Relaxed point defects in TaAg3S4 (P-43m)

Each is one defect in a periodic cell, named by the atoms that it adds and removes. Nearby atoms may have rearranged, and its site needn't be the most stable one. Unless it was free, the lattice is the bulk crystal's, which may come from another functional.

Hf in place of one Ta atom (Ag36HfS48Ta11, charge -1), relaxed in r2SCAN:
96
Lattice="6.0839 12.1678 6.0839 6.0839 6.0839 -12.1678 -6.0839 12.1678 -6.0839" pbc="T T T"
Ag -0.001 18.251 -15.213
S 1.344 16.911 -13.503
Ag 6.089 9.124 -12.159
Ta 0.001 12.171 -12.167
Ag 3.043 12.169 -12.164
Ag 0.003 15.213 -12.169
Ta 0.001 18.254 -12.166
Ag 3.042 18.252 -12.168
Ag 3.042 24.337 -12.169
S 4.741 10.835 -10.822
S 1.345 13.516 -10.823
S -1.346 16.907 -10.818
S 4.74 16.909 -10.822
S 1.348 19.602 -10.819
S 4.738 22.991 -10.818
Ag 0.002 12.173 -9.123
Ag 6.081 12.17 -9.125
Ag -0.001 18.255 -9.126
Ag 6.086 18.25 -9.123
Ag 6.09 24.34 -9.125
S 4.742 7.43 -7.418
S 1.348 10.822 -7.43
S 7.424 10.827 -7.426
S -1.334 13.514 -7.425
S 4.738 13.516 -7.425
S 1.347 16.911 -7.429
S 7.423 16.913 -7.424
S -1.343 19.6 -7.428
S 4.738 19.602 -7.428
S 1.348 22.991 -7.431
S 7.429 22.994 -7.425
S 4.744 25.684 -7.428
Ta 0 6.087 -6.082
Ag 3.043 6.09 -6.081
Ag -0.002 9.13 -6.081
Ag 6.082 9.128 -6.084
Ag -3.047 12.171 -6.085
Ta 0.001 12.17 -6.082
Ag 3.04 12.17 -6.083
Ta 6.083 12.171 -6.081
Ag 0 15.213 -6.085
Ag 6.086 15.214 -6.087
Ta 0.002 18.255 -6.084
Ag 3.044 18.256 -6.08
Ta 6.084 18.255 -6.081
Ag 9.132 18.262 -6.079
Ag -0.004 21.298 -6.082
Ag 6.085 21.298 -6.078
Ag 3.042 24.344 -6.085
S 1.344 7.433 -4.737
S -1.336 10.828 -4.739
S 4.738 10.826 -4.735
S 1.348 13.519 -4.735
S 7.427 13.515 -4.74
S -4.687 13.564 -4.685
S -1.343 16.911 -4.742
S 4.736 16.907 -4.734
S 10.773 16.861 -4.689
S 1.342 19.6 -4.739
S 7.418 19.6 -4.738
S 4.739 22.998 -4.738
Ag 0.002 6.084 -3.04
Ag -0.001 12.167 -3.041
Ag 6.087 12.171 -3.039
Ag -0.002 18.253 -3.041
Ag 6.082 18.26 -3.04
S 1.394 22.946 -1.395
S 1.343 4.75 -1.341
S -1.347 7.434 -1.346
S 1.345 10.825 -1.344
S -1.341 13.515 -1.34
S 4.738 13.519 -1.346
S 1.349 16.907 -1.345
S 7.429 16.915 -1.344
S -1.343 19.589 -1.342
S 4.739 19.6 -1.339
Hf 0.002 0.004 0.002
Ta 0 6.087 0.002
Ag 3.041 6.087 -0.002
Ag -0.001 9.128 -0.001
Ta 0.002 12.17 0.002
Ag 3.044 12.166 0.001
Ta 6.086 12.171 0.001
Ag 0.004 15.213 0.005
Ag 6.089 15.214 0.002
Ta 0.001 18.254 0.002
Ag 3.042 18.256 0.007
Ag -0.002 21.303 -0.002
S 1.346 7.436 1.348
S 4.743 10.829 1.34
S 1.346 13.512 1.346
S 7.428 13.516 1.336
S 4.742 16.91 1.346
S 1.342 19.594 1.343
Ag 6.087 12.177 3.049
S 4.693 13.571 4.694

Hf in place of one Ta atom (Ag36HfS48Ta11, charge +1), relaxed in r2SCAN:
96
Lattice="6.0839 12.1678 6.0839 6.0839 6.0839 -12.1678 -6.0839 12.1678 -6.0839" pbc="T T T"
S 1.388 19.636 -16.861
Ag -0.003 18.246 -15.207
S 1.344 16.913 -13.506
S 4.741 25.672 -13.506
Ag 6.091 9.126 -12.158
Ta -0.001 12.167 -12.168
Ag 3.042 12.17 -12.169
Ag 0.002 15.21 -12.171
Ta 0.002 18.251 -12.159
Ag 3.043 18.256 -12.167
Ag 3.042 24.336 -12.163
S 4.741 10.829 -10.829
S 1.342 13.512 -10.824
S 7.428 13.516 -10.821
S -1.344 16.902 -10.821
S 4.74 16.909 -10.823
S 1.345 19.598 -10.818
S 4.741 22.987 -10.82
Ag 0 12.164 -9.124
Ag 6.083 12.165 -9.126
Ag -0.002 18.25 -9.123
Ag 6.084 18.253 -9.124
Ag 6.083 24.34 -9.126
S 4.743 7.423 -7.419
S 1.346 10.819 -7.428
S 7.432 10.827 -7.427
S -1.335 13.511 -7.422
S 4.741 13.513 -7.427
S 1.342 16.906 -7.425
S 7.425 16.914 -7.422
S -1.344 19.599 -7.425
S 4.735 19.597 -7.428
S 1.346 22.986 -7.43
S 7.428 22.996 -7.43
S 4.738 25.679 -7.424
Ta 0 6.083 -6.083
Ag 3.044 6.081 -6.08
Ag -0.001 9.126 -6.081
Ag 6.09 9.125 -6.086
Ag -3.042 12.167 -6.086
Ta 0.007 12.168 -6.082
Ag 3.044 12.169 -6.086
Ta 6.085 12.168 -6.084
Ag -0.001 15.211 -6.076
Ag 6.086 15.211 -6.085
Ta 0.001 18.253 -6.082
Ag 3.041 18.251 -6.081
Ta 6.077 18.252 -6.083
Ag 9.127 18.258 -6.08
Ag -0.002 21.296 -6.079
Ag 6.085 21.295 -6.088
Ag 3.041 24.332 -6.086
S 1.344 7.427 -4.739
S -1.339 10.827 -4.742
S 4.741 10.82 -4.744
S 1.349 13.513 -4.737
S 7.425 13.512 -4.74
S -1.345 16.913 -4.736
S 4.737 16.903 -4.737
S 10.782 16.864 -4.7
S 1.345 19.597 -4.741
S 7.418 19.596 -4.742
S 4.742 22.989 -4.742
Ag 0.001 6.081 -3.04
Ag 0.001 12.168 -3.041
Ag 6.086 12.164 -3.044
Ag 6.083 18.248 -3.041
Ag 0.002 18.253 -3.04
S 1.385 22.949 -1.386
S 1.342 4.744 -1.337
S -1.343 7.433 -1.344
S 1.345 10.824 -1.343
S -1.341 13.514 -1.341
S 4.74 13.514 -1.349
S 1.346 16.903 -1.345
S 7.426 16.904 -1.339
S 4.744 19.596 -1.344
Hf 0.001 0.002 0.002
Ta 0.001 6.091 0.001
Ag 3.042 6.087 0.002
Ag 0.001 9.129 0.001
Ta 0.001 12.169 0.001
Ag 3.043 12.171 -0.002
Ta 6.085 12.168 -0.008
Ag 0.004 15.208 0.003
Ag 6.08 15.21 0.003
Ta 0 18.244 0
Ag 3.042 18.254 -0.003
Ag -0.004 21.293 -0.003
S 4.743 10.833 1.341
S 1.345 13.512 1.344
S 7.427 13.51 1.335
S 4.737 16.912 1.344
S 1.34 19.593 1.336
Ag 6.087 12.175 3.043
S 4.699 13.561 4.701

Hf in place of one Ta atom (Ag36HfS48Ta11, atomic moments summing to 0.8 μB), relaxed in r2SCAN:
96
Lattice="6.0839 12.1678 6.0839 6.0839 6.0839 -12.1678 -6.0839 12.1678 -6.0839" pbc="T T T"
S 1.391 19.641 -16.858
Ag -0.001 18.247 -15.209
S 1.346 16.914 -13.505
S 4.74 25.673 -13.507
Ag 6.09 9.127 -12.159
Ta 0 12.169 -12.168
Ag 3.042 12.171 -12.168
Ag 0.002 15.212 -12.171
Ta 0.002 18.253 -12.161
Ag 3.043 18.256 -12.165
Ag 3.042 24.336 -12.164
S 4.74 10.831 -10.829
S 1.343 13.515 -10.824
S 7.428 13.518 -10.82
S -1.344 16.904 -10.82
S 4.74 16.909 -10.823
S 1.345 19.601 -10.818
S 4.74 22.988 -10.82
Ag 0.001 12.167 -9.124
Ag 6.083 12.166 -9.126
Ag -0.002 18.253 -9.124
Ag 6.086 18.252 -9.124
Ag 6.086 24.339 -9.127
S 4.742 7.424 -7.42
S 1.348 10.821 -7.429
S 7.43 10.827 -7.428
S -1.335 13.513 -7.424
S 4.74 13.513 -7.428
S 1.344 16.909 -7.427
S 7.425 16.912 -7.424
S -1.343 19.601 -7.426
S 4.736 19.599 -7.43
S 1.346 22.987 -7.431
S 7.429 22.995 -7.43
S 4.74 25.681 -7.427
Ta 0 6.085 -6.083
Ag 3.043 6.084 -6.08
Ag 0 9.128 -6.081
Ag 6.087 9.127 -6.087
Ag -3.043 12.167 -6.085
Ta 0.005 12.169 -6.083
Ag 3.043 12.17 -6.086
Ta 6.084 12.17 -6.084
Ag 0.001 15.212 -6.08
Ag 6.085 15.212 -6.087
Ta 0.002 18.255 -6.083
Ag 3.043 18.254 -6.081
Ta 6.08 18.253 -6.083
Ag 9.128 18.257 -6.082
Ag -0.002 21.297 -6.079
Ag 6.085 21.296 -6.086
Ag 3.042 24.335 -6.087
S 1.344 7.429 -4.738
S -1.338 10.827 -4.741
S 4.74 10.823 -4.741
S 1.349 13.515 -4.737
S 7.426 13.515 -4.74
S -1.344 16.913 -4.738
S 4.737 16.905 -4.737
S 10.782 16.865 -4.699
S 1.345 19.599 -4.74
S 7.42 19.598 -4.741
S 4.741 22.992 -4.741
Ag 0.002 6.081 -3.04
Ag 0.001 12.168 -3.042
Ag 6.087 12.167 -3.043
Ag 0.001 18.254 -3.041
Ag 6.083 18.253 -3.042
S 1.385 22.951 -1.389
S 1.345 4.746 -1.336
S -1.344 7.433 -1.347
S 1.346 10.825 -1.344
S -1.341 13.514 -1.341
S 4.74 13.517 -1.349
S 1.347 16.904 -1.346
S 7.427 16.908 -1.342
S 4.742 19.599 -1.343
Hf 0.002 0.007 0
Ta 0.001 6.091 0.001
Ag 3.043 6.088 0.002
Ag -0.001 9.129 -0.001
Ta 0.002 12.169 0.001
Ag 3.043 12.171 -0.002
Ta 6.085 12.17 -0.006
Ag 0.004 15.209 0.003
Ag 6.083 15.212 0.003
Ta 0.001 18.247 0
Ag 3.043 18.254 -0.003
Ag -0.001 21.296 -0.004
S 4.742 10.834 1.341
S 1.345 13.513 1.345
S 7.429 13.511 1.335
S 4.738 16.912 1.344
S 1.343 19.594 1.337
Ag 6.086 12.178 3.043
S 4.697 13.565 4.697
